Relaxed structures from a DFT study of Ti on Ga's site at the antiphase boundary on (110) in GaP (F-43m); after sliding sideways from the ideal structure

They can include metastable forms, forms that only their symmetry keeps from distorting, and reference structures, such as a clean host or a free molecule. Many lattices were held, and may come from another functional. Learned potentials proposed many of the starting structures, and made any amorphous part.

A periodic cell with the fault and a point defect at one site (107 Ga, 108 P and 1 Ti atoms, charge +1), relaxed in r2SCAN:
216
Lattice="0 10.9329 0 -11.5961 0 0 0 0 34.8195" pbc="T T T"
P -11.594 4.304 0.941
P -7.728 4.304 0.94
P -3.863 4.304 0.94
P -11.594 9.77 0.94
P -7.729 9.77 0.94
P -3.863 9.77 0.94
Ga -9.661 2.94 0.955
Ga -5.796 2.94 0.955
Ga -1.93 2.94 0.955
Ga -9.661 8.406 0.955
Ga -5.796 8.407 0.955
Ga -1.93 8.406 0.955
Ga -11.595 0.207 2.858
Ga -7.729 0.208 2.858
Ga -3.864 0.208 2.858
P -9.662 1.572 2.901
P -5.796 1.572 2.9
P -1.931 1.572 2.901
Ga -11.594 5.674 2.86
Ga -7.729 5.674 2.858
Ga -3.864 5.674 2.858
P -9.662 7.039 2.901
P -5.796 7.039 2.9
P -1.931 7.038 2.901
Ga -9.662 2.958 4.83
Ga -5.797 2.958 4.83
Ga -1.932 2.958 4.83
P -7.73 4.316 4.781
P -3.865 4.316 4.781
P 0.001 4.315 4.785
Ga -9.663 8.424 4.831
Ga -5.797 8.424 4.83
Ga -1.932 8.424 4.831
P -7.73 9.782 4.782
P -3.864 9.782 4.782
P 0.001 9.782 4.782
Ga -7.731 0.089 6.787
Ga -3.866 0.089 6.787
Ga 0 0.089 6.787
P -9.664 1.505 6.752
P -5.798 1.505 6.753
P -1.933 1.505 6.752
Ga -7.73 5.555 6.787
Ga -3.866 5.555 6.787
Ga 0 5.559 6.789
P -9.663 6.971 6.755
P -5.798 6.971 6.753
P -1.934 6.971 6.755
Ga -7.73 4.01 8.63
Ga -3.867 4.01 8.63
Ga -0.001 4.007 8.632
Ga -7.731 9.476 8.63
Ga -3.867 9.476 8.63
Ga -0.001 9.476 8.63
P -9.664 2.593 8.676
P -5.799 2.592 8.676
P -1.934 2.593 8.676
P -9.664 8.06 8.677
P -5.799 8.059 8.676
P -1.933 8.06 8.677
Ga -9.665 1.137 10.582
Ga -5.8 1.141 10.587
Ga -1.935 1.137 10.582
P -7.731 5.249 10.647
P -3.868 5.249 10.647
P -0.002 5.254 10.647
Ga -9.66 6.608 10.587
Ga -5.8 6.61 10.587
Ga -1.939 6.608 10.587
P -7.732 10.714 10.647
P -3.867 10.714 10.646
P -0.002 10.713 10.648
P -9.66 2.526 12.526
P -5.8 2.527 12.529
P -1.941 2.526 12.526
Ga -0.002 3.874 12.545
P -9.664 7.995 12.529
P -5.8 7.994 12.531
P -1.936 7.995 12.529
Ga -7.728 3.896 12.563
Ga -3.872 3.896 12.563
Ga -7.729 9.363 12.565
Ga -3.871 9.363 12.565
Ga -0.002 9.359 12.565
Ga -9.663 1.143 14.446
Ga -1.938 1.142 14.446
Ga -5.801 1.171 14.471
P -7.728 5.263 14.492
P -3.874 5.263 14.492
P -0.003 5.282 14.487
Ga -5.801 6.64 14.476
Ga -9.635 6.653 14.478
Ga -1.967 6.654 14.478
P -7.726 10.727 14.497
P -3.875 10.727 14.497
P -0.003 10.723 14.496
P -9.639 2.508 16.426
P -5.801 2.523 16.426
P -1.963 2.508 16.426
Ga -7.706 3.923 16.426
Ga -3.896 3.923 16.426
Ti -0.003 3.887 16.425
P -9.663 8.003 16.426
P -5.801 7.996 16.426
P -1.938 8.003 16.426
Ga -7.728 9.37 16.426
Ga -3.874 9.37 16.426
Ga -0.003 9.366 16.426
Ga -9.663 1.142 18.406
Ga -1.938 1.142 18.406
Ga -5.801 1.17 18.382
P -7.728 5.263 18.361
P -3.874 5.263 18.361
P -0.003 5.28 18.365
Ga -5.801 6.64 18.376
Ga -9.635 6.653 18.374
Ga -1.966 6.653 18.374
P -7.726 10.726 18.356
P -3.875 10.726 18.355
P -0.002 10.722 18.356
P -9.66 2.525 20.326
P -5.8 2.526 20.324
P -1.94 2.525 20.326
Ga -7.728 3.895 20.29
Ga -3.872 3.895 20.29
Ga -0.002 3.873 20.307
P -9.664 7.994 20.323
P -5.8 7.992 20.322
P -1.936 7.994 20.323
Ga -7.729 9.361 20.287
Ga -3.871 9.361 20.287
Ga -0.002 9.357 20.287
P -7.731 5.247 22.206
P -3.868 5.247 22.206
P -0.001 5.252 22.205
P -7.732 10.712 22.206
P -3.867 10.712 22.206
P -0.001 10.712 22.204
Ga -9.664 1.136 22.27
Ga -5.799 1.139 22.265
Ga -1.934 1.136 22.269
Ga -9.66 6.606 22.265
Ga -5.799 6.608 22.265
Ga -1.939 6.606 22.265
P -9.663 2.591 24.177
P -5.798 2.59 24.176
P -1.934 2.591 24.177
Ga -7.73 4.008 24.223
Ga -3.867 4.008 24.222
Ga 0 4.006 24.22
P -9.664 8.058 24.175
P -5.798 8.057 24.177
P -1.933 8.058 24.175
Ga -7.73 9.474 24.223
Ga -3.866 9.474 24.223
Ga 0 9.475 24.222
Ga -7.73 0.087 26.066
Ga -3.865 0.087 26.065
Ga 0.001 0.087 26.066
P -9.663 1.503 26.1
P -5.797 1.503 26.1
P -1.932 1.503 26.1
Ga -7.729 5.553 26.066
Ga -3.865 5.553 26.066
Ga 0.001 5.557 26.064
P -9.662 6.97 26.098
P -5.797 6.97 26.1
P -1.933 6.97 26.098
Ga -9.661 2.956 28.022
Ga -5.797 2.956 28.022
Ga -1.932 2.956 28.022
Ga -9.662 8.422 28.022
Ga -5.797 8.422 28.022
Ga -1.931 8.422 28.022
P -11.595 4.314 28.068
P -7.729 4.314 28.071
P -3.864 4.314 28.071
P -11.595 9.78 28.071
P -7.729 9.78 28.071
P -3.864 9.78 28.071
Ga -11.594 0.206 29.994
Ga -7.729 0.206 29.994
Ga -3.863 0.206 29.994
P -9.661 1.571 29.952
P -5.796 1.571 29.952
P -1.93 1.571 29.952
Ga -11.594 5.673 29.993
Ga -7.728 5.673 29.995
Ga -3.863 5.673 29.995
P -9.661 7.037 29.952
P -5.796 7.038 29.952
P -1.931 7.037 29.952
Ga -9.661 2.94 31.897
Ga -5.796 2.939 31.897
Ga -1.93 2.94 31.897
P -11.594 4.304 31.912
P -7.728 4.303 31.913
P -3.863 4.303 31.913
Ga -9.661 8.406 31.897
Ga -5.796 8.406 31.897
Ga -1.93 8.406 31.897
P -11.594 9.77 31.913
P -7.728 9.77 31.913
P -3.863 9.77 31.913
Ga -11.594 0.206 33.836
Ga -7.729 0.206 33.836
Ga -3.863 0.206 33.836
P -9.661 1.572 33.836
P -5.796 1.572 33.836
P -1.93 1.572 33.836
Ga -11.594 5.673 33.836
Ga -7.728 5.673 33.836
Ga -3.863 5.673 33.836
P -9.661 7.038 33.836
P -5.796 7.039 33.836
P -1.93 7.038 33.836
